Relaxed structures: amorphous Si64B36 oxynitride with 15% N

A learned potential made each cell by melting and quenching, and DFT then relaxed it at 0 K.

A cell of the glass, with its volume free (B13N9O52Si23), relaxed in r2SCAN+rVV10:
97
Lattice="10.8446 0 0 0 10.8446 0 0 0 10.8446" pbc="T T T"
B 5.71 7.988 0.053
O 1.831 8.783 0.113
O 2.143 3.57 0.335
O 8.59 4.339 0.478
B 9.495 9.587 0.669
O 3.396 0.105 0.984
Si 7.379 0.343 1.18
O 8.191 1.774 1.155
B 1.09 9.098 1.242
O 0.136 5.035 1.347
O 3.167 6.899 1.272
O 5.748 7.41 1.303
N 10.499 8.767 1.276
O 8.404 9.963 1.427
Si 1.371 4.035 1.648
Si 9.388 5.183 1.61
O 9.194 6.782 1.767
Si 4.412 7.377 2.218
O 6.221 0.31 2.294
B 10.027 7.782 2.258
O 0.648 2.768 2.412
N 1.647 9.691 2.465
Si 3.306 10.285 2.489
O 2.464 4.66 2.645
O 4.176 8.913 2.699
O 8.788 4.547 2.997
B 5.559 0.583 3.436
O 4.659 6.313 3.409
N 4.068 0.536 3.645
N 10.508 7.891 3.616
B 0.386 2.938 3.74
O 7.205 6.783 3.69
Si 0.667 9.332 3.837
Si 8.036 5.434 4.12
Si 2.17 5.025 4.187
O 10.457 10.484 4.171
O 2.131 6.631 4.351
B 9.862 0.811 4.475
Si 5.85 6.281 4.503
O 8.498 0.832 4.572
N 10.696 1.969 4.647
N 0.783 4.092 4.595
N 6.112 1.03 4.692
N 6.655 4.778 4.937
B 7.417 1.543 5.031
O 1.657 9.026 5.134
O 3.359 4.6 5.193
O 9.173 5.907 5.167
Si 9.98 7.297 5.151
Si 4.507 1.097 5.287
O 5.38 7.301 5.66
Si 1.827 7.495 5.689
O 7.564 2.659 5.819
Si 0.47 2.938 5.89
O 9.207 8.54 5.865
B 7.079 3.916 6.039
O 4.435 2.54 6.09
O 0.367 6.998 6.171
O 3.939 0.09 6.421
Si 3.292 3.615 6.468
O 1.934 2.737 6.579
O 2.822 7.176 6.909
O 10.293 2.818 7.127
Si 5.73 7.696 7.193
O 7.206 4.456 7.302
O 7.338 7.633 7.307
Si 8.62 8.608 7.352
O 5.256 9.155 7.613
O 3.371 4.613 7.761
Si 4.611 10.595 7.861
O 8.516 10.119 8.026
Si 3.439 6.22 8.084
O 5.015 6.59 8.132
O 5.759 0.873 8.204
B 8.002 4.934 8.28
O 9.339 4.728 8.458
Si 10.224 3.38 8.635
O 9.58 8.237 8.66
B 9.268 9.549 9.082
O 3.552 10.608 9.094
O 0.87 3.599 9.211
O 7.421 5.703 9.269
O 2.721 6.644 9.478
Si 5.999 1.467 9.699
O 9.506 2.43 9.738
B 7.254 6.897 9.71
O 6.958 2.769 9.862
O 1.945 1.572 9.97
B 1.649 2.901 10.093
N 6.896 8.06 10.134
O 9.592 10.138 10.244
O 4.54 1.869 10.286
Si 3.325 0.782 10.361
O 4.458 8.394 10.415
O 6.631 0.26 10.587
Si 3.014 7.692 10.696
Si 8.317 2.836 10.773

A cell of the glass, with its volume free (B13N9O52Si23), relaxed in r2SCAN+rVV10:
97
Lattice="10.9536 0 0 0 10.9536 0 0 0 10.9536" pbc="T T T"
B 1.668 3.24 0.211
O 6.395 9.228 0.521
O 8.448 3.382 0.701
O 0.576 8.164 0.822
B 3.937 10.886 0.907
O 4.775 1.038 1.007
O 4.672 6.479 1.019
O 1.528 4.238 1.169
Si 9.776 0.228 1.402
B 7.255 9.386 1.547
N 8.475 10.152 1.683
N 4.906 3.943 2.08
O 0.146 10.458 2.096
O 9.596 1.625 2.189
Si 8.632 2.936 2.229
Si 0.315 8.856 2.219
N 3.288 10.924 2.226
Si 4.678 5.512 2.31
B 4.336 1.024 2.354
Si 1.544 4.928 2.582
O 7.231 2.63 2.944
O 0.772 6.357 2.858
N 7.125 8.684 2.852
O 9.416 4.12 3.022
O 3.009 5.774 2.955
O 9.966 8.346 3.038
O 4.371 8.571 3.003
O 1.822 8.631 3.062
Si 5.672 3.062 3.229
Si 8.666 9.357 3.22
Si 3.221 9.657 3.31
O 4.857 1.616 3.419
O 5.605 6.347 3.358
Si 5.783 7.939 3.557
O 0.979 4.022 3.79
Si 1.988 7.014 3.777
Si 10.375 4.197 4.319
O 8.948 10.447 4.406
O 5.612 3.75 4.708
O 3.193 10.131 4.819
O 10.079 5.565 5.149
O 5.875 8.219 5.131
O 10.084 2.886 5.223
N 2.13 7.036 5.335
B 10.011 10.438 5.293
O 7.492 5.533 5.423
O 10.63 9.219 5.484
B 10.862 1.967 5.827
Si 6.126 4.751 5.832
N 10.61 0.547 6.023
Si 8.847 6.041 6.121
O 5.046 5.905 6.256
N 8.798 7.769 6.373
B 10.152 8.342 6.394
Si 3.558 9.889 6.394
O 1.112 2.215 6.498
Si 5.281 7.5 6.478
B 2.713 7.211 6.574
O 4.975 10.622 6.698
N 3.778 8.245 6.813
B 7.649 8.463 6.952
Si 1.024 0.672 7.135
O 6.48 3.849 7.099
O 7.567 9.849 7.079
O 2.304 10.647 7.119
O 6.579 7.722 7.445
O 0.063 8.053 7.373
O 9.054 5.302 7.549
O 2.452 6.438 7.692
Si 6.281 10.721 7.655
O 6.641 1.327 7.834
B 1.627 5.422 8.134
Si 6.178 2.819 8.273
O 2.171 4.182 8.371
N 0.308 5.858 8.502
B 0.4 7.325 8.452
O 4.587 2.876 8.621
B 9.915 5.299 8.608
O 0.606 0.811 8.693
O 5.892 10.134 9.104
O 9.451 2.359 9.306
Si 3.482 3.843 9.286
O 7.049 3.348 9.524
O 0.805 8.075 9.501
O 4.147 5.259 9.703
O 9.402 4.861 9.794
O 4.817 7.813 9.795
Si 10.706 1.507 9.858
Si 8.552 3.498 10.066
Si 5.295 9.269 10.295
Si 4 6.627 10.528
O 2.868 3.063 10.567
B 1.31 7.734 10.708
O 10.098 0.344 10.789
O 0.594 2.486 10.85
O 2.447 7.008 10.851
O 3.924 9.943 10.905

A cell of the glass, with its volume free (B14N10O54Si24), relaxed in r2SCAN+rVV10:
102
Lattice="11.2238 0 0 0 11.2238 0 0 0 11.2238" pbc="T T T"
B 1.335 5.983 0.008
N 2.585 11.156 0.032
B 6.5 9.704 0.153
O 7.134 10.938 0.241
Si 5.485 2.799 0.327
N 5.254 4.474 0.336
O 0.603 4.863 0.318
O 9.342 8.208 0.297
O 10.977 9.919 0.416
O 1.645 2.458 0.477
O 2.632 6.179 0.457
N 7.689 6.423 0.536
Si 2.904 1.437 0.627
Si 7.339 1.201 0.779
O 5.826 9.191 1.232
Si 0.814 3.572 1.27
O 8.68 1.336 1.616
O 6.024 1.818 1.566
O 10.589 3.046 1.748
B 7.308 6.798 1.896
Si 11.106 10.144 2.038
O 3.357 1.553 2.196
O 11.138 0.547 2.286
O 6.157 6.178 2.324
Si 10.024 1.697 2.455
O 1.567 4.072 2.598
O 3.694 5.153 2.565
O 9.633 9.735 2.611
O 8.019 7.603 2.722
N 1.18 9.354 2.72
Si 5.634 9.663 2.773
O 4.622 10.888 2.863
B 4.305 0.976 2.995
B 2.552 4.75 3.204
Si 5.173 5.313 3.231
O 7.117 10.009 3.343
O 5.717 3.789 3.417
Si 8.426 9.042 3.377
O 5.025 8.424 3.59
O 9.673 1.925 4.017
O 4.792 1.655 4.085
Si 1.405 8.579 4.084
B 5.171 2.915 4.346
O 2.408 5.034 4.519
O 2.727 7.813 4.554
N 4.957 6.027 4.774
Si 4.342 7.63 4.805
O 8.88 8.838 4.902
B 9.269 2.441 5.212
O 8.374 3.495 5.229
O 0.281 8.34 5.184
O 4.988 3.406 5.616
Si 1.568 4.677 5.826
O 0.16 5.445 5.808
Si 10.077 8.607 5.942
O 1.432 3.06 5.953
Si 5.405 4.934 6.02
B 8.243 4.431 6.233
O 4.746 8.207 6.246
O 9.697 1.888 6.396
N 7.045 5.117 6.52
O 9.693 7.241 6.714
O 3.265 9.942 6.807
Si 10.396 5.846 7.029
O 10.374 9.785 6.983
O 2.058 0.71 7.071
O 9.309 4.671 7.066
O 2.357 5.259 7.111
B 4.39 9.194 7.12
Si 1.721 2.262 7.346
N 4.894 5.202 7.641
B 2.507 10.761 7.57
Si 10.04 1.868 7.977
O 3.018 2.96 8.036
N 7.854 9.82 7.991
Si 3.404 4.561 8.135
Si 6.505 5.747 8.051
O 0.34 2.39 8.213
O 5.134 9.435 8.21
O 6.739 7.294 8.33
Si 9.419 10.102 8.305
O 11.159 5.926 8.447
O 9.825 0.443 8.641
Si 6.668 8.933 8.639
O 9.019 2.861 8.844
O 2.154 10.335 8.852
N 7.086 4.886 9.46
O 10.128 9.249 9.531
Si 7.77 3.379 9.627
O 3.183 4.881 9.689
B 10.85 6.399 9.683
O 9.558 6.292 10.143
B 2.341 10.75 10.068
O 6.573 8.958 10.276
O 0.681 6.889 10.447
O 5.11 6.614 10.535
N 7.042 2.419 10.743
Si 6.403 5.646 10.918
B 10.168 9.139 10.882
O 4.145 2.116 10.993
Si 3.939 5.532 10.957
B 8.89 6.997 11.119

A cell of the glass, with its volume free (B13N9O54Si24), relaxed in r2SCAN+rVV10:
100
Lattice="11.3058 0 0 0 11.3058 0 0 0 11.3058" pbc="T T T"
O 3.233 6.907 0.342
O 11.126 10.079 0.347
O 7.741 6.984 0.413
N 3.689 2.462 0.671
B 11.011 2.782 1.018
Si 2.362 8.069 1.007
O 7.852 2.124 1.229
O 5.574 6.346 1.17
N 0.62 7.701 1.205
O 10.244 1.669 1.273
B 6.882 6.588 1.413
B 8.952 1.422 1.637
B 3.39 1.665 1.648
Si 11.207 9.215 1.75
O 0.594 3.157 1.98
O 2.971 8.573 2.429
O 8.745 0.387 2.481
N 3.062 0.868 2.646
O 7.401 6.402 2.647
O 9.841 9.328 2.652
O 0.989 9.847 2.773
B 2.28 9.541 3.103
O 4.787 4.65 3.44
Si 1.004 3.448 3.51
Si 9.188 10.563 3.515
O 2.593 3.751 3.565
B 3.445 4.805 3.667
B 2.974 0.247 3.817
B 5.624 3.656 3.865
N 7.052 3.88 3.902
O 0.157 4.773 3.89
Si 7.484 5.565 3.997
O 2.946 6.037 4.037
O 2.822 10.243 4.145
O 9.475 2.518 4.183
O 7.765 10.194 4.228
O 5.088 2.509 4.367
O 9.028 5.678 4.47
N 0.777 2.182 4.718
Si 8.015 2.867 4.874
Si 10.565 5.592 4.941
N 10.15 11.167 4.882
Si 10.497 1.564 5.057
O 6.422 6.105 5.085
O 11.148 7.075 5.127
O 5.418 11.245 5.102
O 3.135 1.044 5.168
O 7.431 1.408 5.216
B 2.926 6.506 5.317
Si 7.025 11.152 5.307
Si 4.763 1.373 5.424
B 0.824 7.919 5.562
O 2.128 7.553 5.676
O 6.969 8.205 5.905
O 0.494 9.201 5.897
Si 1.901 1.87 5.979
B 6.374 7.008 6.093
Si 10.445 10.025 6.208
O 8.263 3.633 6.309
O 3.676 5.876 6.26
O 10.63 4.786 6.353
O 10.272 2.088 6.603
O 9.283 8.952 6.573
O 2.649 3.086 6.756
O 7.324 10.635 6.812
O 4.89 1.863 6.951
Si 9.742 3.597 6.991
Si 7.731 9.081 7.031
O 1.398 0.874 7.14
B 4.714 5.634 7.101
N 5.74 6.632 7.329
O 10.557 10.854 7.581
Si 4.001 3.013 7.716
O 4.801 4.41 7.682
Si 0.404 0.372 8.329
O 7.255 8.516 8.474
O 9.857 3.764 8.58
Si 6.475 7.095 8.804
O 11.078 1.516 9.251
O 3.76 2.652 9.252
O 7.691 6.102 9.264
O 1.176 10.675 9.33
Si 10.073 2.658 9.76
O 0.358 8.17 9.902
O 5.321 7.142 9.95
O 8.585 2.102 10.078
Si 0.918 9.615 10.497
O 6.031 2.663 10.601
Si 4.445 3.113 10.695
O 4.438 4.756 10.673
Si 8.372 5.865 10.723
N 10.061 5.961 10.811
B 11.069 4.887 10.889
O 0.987 5.539 10.851
Si 0.133 6.973 10.999
Si 7.536 2.831 11.1
N 10.822 3.476 11.072
O 7.901 4.405 11.249
Si 4.637 6.266 11.153
O 2.334 9.325 11.252

A cell of the glass, with its volume free (B14N10O54Si24), relaxed in r2SCAN+rVV10:
102
Lattice="11.1245 0 0 0 11.1245 0 0 0 11.1245" pbc="T T T"
Si 9.976 0.639 0.002
O 0.356 1.301 0.106
Si 10.928 8.985 0.235
O 4.096 1.651 0.286
O 1.453 8.908 0.298
Si 6.55 9.367 0.396
Si 4.647 6.706 0.646
O 5.503 10.899 0.682
N 5.843 7.929 1.061
O 7.889 9.754 1.082
O 6.32 3.537 1.195
Si 9.886 4.335 1.208
O 8.457 5.055 1.405
O 9.329 0.508 1.455
O 11.121 5.351 1.533
O 10.251 9.045 1.692
O 3.833 6.39 2.014
B 6.668 7.138 1.991
B 5.248 0.079 2.117
O 9.868 3.022 2.154
Si 7.145 4.499 2.233
Si 9.234 10.222 2.327
O 6.247 5.864 2.371
B 0.731 5.893 2.46
O 7.834 7.518 2.503
O 4.014 10.879 2.547
O 6.306 0.451 2.846
N 1.489 6.465 3.318
Si 3.072 6.951 3.334
O 3.218 8.559 3.531
O 10.424 10.752 3.476
Si 9.326 3.192 3.686
N 7.685 3.79 3.688
N 8.124 9.774 3.678
Si 3.869 9.977 3.936
Si 8.203 8.083 3.966
O 10.219 4.497 4.124
Si 6.738 10.675 4.189
O 9.498 7.143 4.307
O 5.416 9.701 4.361
O 9.605 1.892 4.587
O 3.92 6.324 4.615
Si 10.464 0.498 4.801
O 2.764 2.212 4.926
B 7.221 4.548 4.899
B 4.919 5.541 4.878
B 2.205 0.95 5.022
Si 9.64 5.706 5.04
O 7.038 7.689 5.09
N 3.003 10.839 5.123
O 0.856 0.911 5.198
N 5.867 4.737 5.172
N 6.893 0.45 5.597
O 1.904 4.381 5.577
O 8.227 5.168 5.654
B 2.459 3.158 5.866
O 9.895 10.87 6.146
O 10.751 5.848 6.168
B 7.365 8.232 6.284
O 8.669 8.803 6.277
B 2.769 10.185 6.419
Si 1.102 5.376 6.592
O 1.707 9.356 6.577
B 8.969 10.083 6.704
B 7.265 0.112 6.78
O 1.895 6.771 6.772
O 2.677 2.85 7.197
O 6.571 8.353 7.387
Si 1.316 8.094 7.504
O 3.618 10.424 7.492
O 10.859 8.116 7.834
N 7.995 10.584 7.773
N 0.733 4.548 8.064
Si 1.64 3.153 8.414
O 9.57 3.574 8.375
B 10.416 4.67 8.4
O 0.589 1.898 8.623
Si 7.386 9.153 8.588
O 9.847 5.857 8.762
O 1.991 8.132 8.942
Si 9.982 7.433 9.025
O 8.555 8.159 9.032
Si 3.591 10.631 9.086
O 4.847 0.458 9.535
O 2.158 0.056 9.597
Si 8.933 3.152 9.804
N 2.437 2.753 9.936
O 6.505 9.426 9.9
Si 1.353 1.396 9.982
O 4.814 3.395 10.02
O 7.421 3.747 9.961
O 3.803 9.405 10.123
O 9.024 1.562 10.158
B 3.758 2.658 10.436
Si 2.588 8.358 10.396
O 10.577 7.643 10.51
O 10.345 10.278 10.511
O 10.006 3.886 10.806
Si 6.06 4.08 10.791
O 3.393 7.04 10.808
B 4.828 0.644 10.891
O 5.545 5.613 10.943

A cell of the glass, with its volume free (B13N9O54Si24), relaxed in r2SCAN+rVV10:
100
Lattice="11.0764 0 0 0 11.0764 0 0 0 11.0764" pbc="T T T"
Si 3.73 0.138 0.138
O 9.835 5.678 0.209
Si 10.971 6.841 0.196
O 3.482 1.712 0.335
O 1.303 6.021 0.315
Si 4.189 3.133 0.364
N 4.907 6.259 0.523
O 0.578 1.707 0.705
B 5.972 7.253 0.873
N 10.455 8.282 0.982
O 5.677 8.568 1.016
O 7.224 6.809 1.254
O 4.335 10.748 1.549
O 4.36 3.803 1.81
Si 4.511 5.4 2.002
Si 0.52 2.487 2.123
Si 4.913 9.399 2.174
O 10.166 3.247 2.306
O 1.686 3.616 2.254
O 10.701 10.613 2.331
Si 9.995 9.139 2.375
O 8.398 9.408 2.414
O 3.634 8.559 2.661
Si 7.279 6.217 2.775
O 8.525 5.223 2.947
N 3.1 5.934 2.861
O 5.798 5.588 3.001
O 0.164 5.523 3.066
Si 1.723 4.948 3.219
B 0.493 0.046 3.261
O 0.761 1.386 3.284
Si 9.941 4.547 3.271
O 5.957 9.644 3.389
Si 3.177 7.428 3.707
Si 7.438 9.033 3.665
O 7.401 7.424 3.832
O 10.38 8.442 3.798
O 1.686 7.684 4.237
O 1.075 10.323 4.195
O 5.806 1.692 4.419
Si 0.625 8.821 4.658
O 9.959 3.968 4.8
O 1.837 4.566 4.771
O 8.454 2.14 5.022
O 4.199 7.561 4.983
O 8.055 9.61 5.018
O 3.939 3.126 5.22
B 5.133 2.527 5.363
B 9.57 2.81 5.39
Si 7.03 1.568 5.541
Si 2.738 3.946 5.972
B 4.07 8.457 6.011
O 3.046 9.383 6.065
O 0.502 8.88 6.271
B 7.754 10.004 6.294
O 7.271 0.219 6.403
O 10.38 2.286 6.408
N 6.064 2.647 6.467
B 0.551 2.63 6.66
O 3.328 5.22 6.822
N 1.768 2.946 6.894
N 9.321 6.94 7.143
O 4.902 8.427 7.081
Si 1.869 9.019 7.149
B 8.088 7.603 7.223
O 6.925 6.836 7.376
N 7.917 9.109 7.397
O 2.329 7.584 7.729
B 6.088 2.445 7.864
B 9.538 5.941 7.927
Si 3.007 6.159 8.113
Si 5.636 7.464 8.147
O 1.697 10.174 8.263
O 5.281 1.517 8.49
O 7.023 3.124 8.588
O 9.712 4.931 8.727
O 1.834 5.421 8.931
N 4.504 6.427 8.954
Si 7.439 9.465 9.017
B 5.663 0.434 9.223
O 6.933 10.995 9.151
O 6.248 8.393 9.346
O 1.009 1.406 9.493
Si 1.243 10.863 9.65
O 10.859 7.601 9.79
O 6.403 5.307 9.936
O 4.76 10.898 10.031
Si 6.91 3.774 10.052
O 8.598 9.144 10.097
O 10.881 10.297 10.09
B 5.174 5.927 10.18
Si 9.824 4.397 10.296
N 0.311 3.658 10.364
Si 1.664 4.758 10.376
Si 10.143 8.929 10.449
B 0.627 2.226 10.52
O 8.436 3.623 10.631
O 3.122 4.094 10.651
O 2.323 10.529 10.814
O 5.707 3.02 10.85
